Relaxed structures: Pm-3m YbIn(111) on P4/mcc NbTe4(111)

3 cells of YbIn(111) on 1 of NbTe4(111), with [11-2] along [1-10]; the film is strained by +4.7% and +1.1% in the plane and −0.6% along its normal. The learned potential PET-MAD placed the film on the substrate, for up to three pairs of terminations. DFT then relaxed up to 6 Å on each side of the interface, with the rest of the substrate held and the rest of the film rigid, and the same atoms of each slab alone.

The interface (18 In, 6 Nb, 24 Te and 18 Yb atoms), relaxed in r2SCAN+rVV10:
66
Lattice="9.2626 0 0 4.6313 8.3056 0 0 0 38.4" pbc="T T F"
Te 9.772 3.254 7.097
Te 11.806 7.307 7.821
Te 7.207 2.935 7.947
Te 5.481 6.723 8.243
Nb 9.11 0.933 8.604
Te 8.407 6.431 9.015
Te 2.253 1.838 9.631
Nb 9.24 3.793 9.904
Te 11.487 5.622 10.124
Te 5.49 0.943 10.968
Te 8.354 1.213 11.148
Te 7.04 4.762 11.46
Nb 9.279 6.53 11.733
Te 2.504 0.197 12.056
Te 10.111 3.959 12.627
Te 3.799 3.938 12.788
Te 11.247 7.58 13.538
Nb 4.579 1.379 13.774
Te 6.878 3.196 13.954
Te 8.35 6.966 14.543
Te 5.354 6.902 15.008
Te 2.445 2.155 15.514
Nb 4.626 4.02 15.527
Te 11.663 5.613 16.037
Te 5.687 1.378 16.384
Yb 8.946 1.47 16.75
Nb 4.553 6.199 17.588
Yb 9.22 6.587 17.678
Te 6.648 4.43 17.863
Yb 3.79 2.795 18.422
Te 6.646 8.113 18.42
Te 10.073 3.684 18.708
Te 11.909 7.981 18.814
In 7.873 2.822 20.544
In 3.454 5.665 20.456
In 3.383 0.389 20.852
Yb 6.526 5.797 20.91
Yb 6.529 0.112 21.625
Yb 10.974 3.098 21.567
In 4.935 3.007 22.386
In 0.462 0.134 22.467
In 9.44 5.785 22.526
Yb 8.029 3.012 23.644
Yb 3.447 5.78 23.623
Yb 3.43 0.254 23.807
In 6.541 0.26 24.726
In 1.909 3.029 24.726
In 6.541 5.798 24.726
Yb 0.366 0.26 25.799
Yb 4.997 3.029 25.799
Yb 9.628 5.798 25.799
In 3.493 0.255 26.867
In 8.125 3.024 26.867
In 3.493 5.792 26.867
Yb 6.595 0.26 27.956
Yb 1.964 3.029 27.956
Yb 6.595 5.797 27.956
In 0.424 0.259 29.492
In 5.056 3.027 29.492
In 9.687 5.796 29.492
Yb 3.553 0.256 30.271
Yb 8.184 3.025 30.271
Yb 3.553 5.793 30.271
In 6.696 0.25 31.087
In 2.064 3.019 31.087
In 6.696 5.787 31.087

The strained slab of Pm-3m YbIn(111) alone (18 In and 18 Yb atoms), relaxed in r2SCAN+rVV10:
36
Lattice="9.2626 0 0 4.6313 8.3056 0 0 0 25.6" pbc="T T F"
Yb 0.445 0.331 7.074
Yb 5.075 3.099 7.074
Yb 9.707 5.868 7.075
In 3.551 0.331 7.978
In 8.182 3.099 7.976
In 3.551 5.868 7.977
Yb 6.67 0.305 9.105
Yb 2.037 3.074 9.105
Yb 6.668 5.84 9.105
In 0.543 0.273 10.246
In 5.172 3.041 10.246
In 9.805 5.811 10.246
Yb 3.641 0.291 11.282
Yb 8.272 3.06 11.28
Yb 3.641 5.829 11.281
In 6.742 0.309 12.364
In 2.111 3.077 12.364
In 6.742 5.846 12.364
Yb 0.567 0.309 13.438
Yb 5.198 3.077 13.438
Yb 9.829 5.846 13.438
In 3.695 0.304 14.506
In 8.326 3.072 14.506
In 3.695 5.841 14.506
Yb 6.796 0.308 15.594
Yb 2.165 3.077 15.594
Yb 6.796 5.846 15.594
In 0.626 0.307 17.13
In 5.257 3.075 17.13
In 9.888 5.844 17.13
Yb 3.754 0.304 17.91
Yb 8.386 3.073 17.91
Yb 3.754 5.841 17.91
In 6.897 0.298 18.726
In 2.265 3.067 18.726
In 6.897 5.836 18.726
